Relaxed surfaces of PbPd6Mn3 (C2/m)

Miller indices refer to the conventional cell with roughly a = 9.5 Å, b = 5.7 Å, c = 12.7 Å, beta = 115.6°. A slab's termination, or an adsorbate's site, needn't be the most stable one. Unless it was free, the lattice is the bulk crystal's, which may come from another functional.

A (001) slab with H added as an adsorbate (1 H, 6 Mn, 2 Pb and 12 Pd atoms, net moment 0.1 μB), relaxed in RPBE with the first 12 atoms held:
21
Lattice="5.6482 0 0 -2.6651 4.98 0 0 0 23.9065" pbc="T T F"
Pb 4.217 0.857 5.716
Pd 0.098 3.325 6.193
Pd 1.39 0.843 6.29
Pd 2.896 3.357 6.29
Mn 1.588 2.432 8.429
Pd -1.205 2.401 8.507
Mn -2.507 4.885 8.473
Pd 0.298 4.909 8.507
Pd 0.36 1.476 10.703
Mn 3.184 1.476 10.703
Mn -0.973 3.966 10.703
Pd 1.852 3.966 10.703
Pd 1.924 0.548 12.903
Pd 3.408 3.025 12.903
Mn 0.552 3.053 12.923
Mn 4.765 0.529 12.966
Pd -0.679 2.115 15.16
Pd 0.798 4.581 15.16
Pd -2.025 4.596 15.256
Pb 2.14 2.102 15.68
H 4.909 0.443 16.006

A (001) slab with H added as an adsorbate (1 H, 6 Mn, 2 Pb and 12 Pd atoms, net moment 0.2 μB), relaxed in RPBE with the first 12 atoms held:
21
Lattice="5.6482 0 0 -2.6651 4.98 0 0 0 23.9065" pbc="T T F"
Pb 4.217 0.857 5.716
Pd 0.098 3.325 6.193
Pd 1.39 0.843 6.29
Pd 2.896 3.357 6.29
Mn 1.588 2.432 8.429
Pd -1.205 2.401 8.507
Mn -2.507 4.885 8.473
Pd 0.298 4.909 8.507
Pd 0.36 1.476 10.703
Mn 3.184 1.476 10.703
Mn -0.973 3.966 10.703
Pd 1.852 3.966 10.703
Pd 1.934 0.553 12.902
Mn 0.576 3.038 12.942
Pd 3.408 3.014 12.902
Mn 4.782 0.519 12.959
Pd -0.665 2.083 15.159
Pd 0.833 4.583 15.159
Pd -2.063 4.619 15.252
Pb 2.159 2.09 15.768
H -0.642 3.768 15.886

A (001) slab (6 Mn, 2 Pb and 12 Pd atoms, net moment 0.2 μB), relaxed in RPBE with the first 12 atoms held:
20
Lattice="5.6482 0 0 -2.6651 4.98 0 0 0 23.9065" pbc="T T F"
Pb 4.217 0.857 5.716
Pd 0.098 3.325 6.193
Pd 1.39 0.843 6.29
Pd 2.896 3.357 6.29
Mn 1.588 2.432 8.429
Pd -1.205 2.401 8.507
Mn -2.507 4.885 8.473
Pd 0.298 4.909 8.507
Pd 0.36 1.476 10.703
Mn 3.184 1.476 10.703
Mn -0.973 3.966 10.703
Pd 1.852 3.966 10.703
Pd 1.924 0.552 12.899
Mn 0.562 3.047 12.933
Pd 3.404 3.023 12.899
Mn 4.779 0.521 12.977
Pd -0.673 2.111 15.115
Pd 0.804 4.578 15.115
Pd -2.046 4.609 15.21
Pb 2.146 2.098 15.686
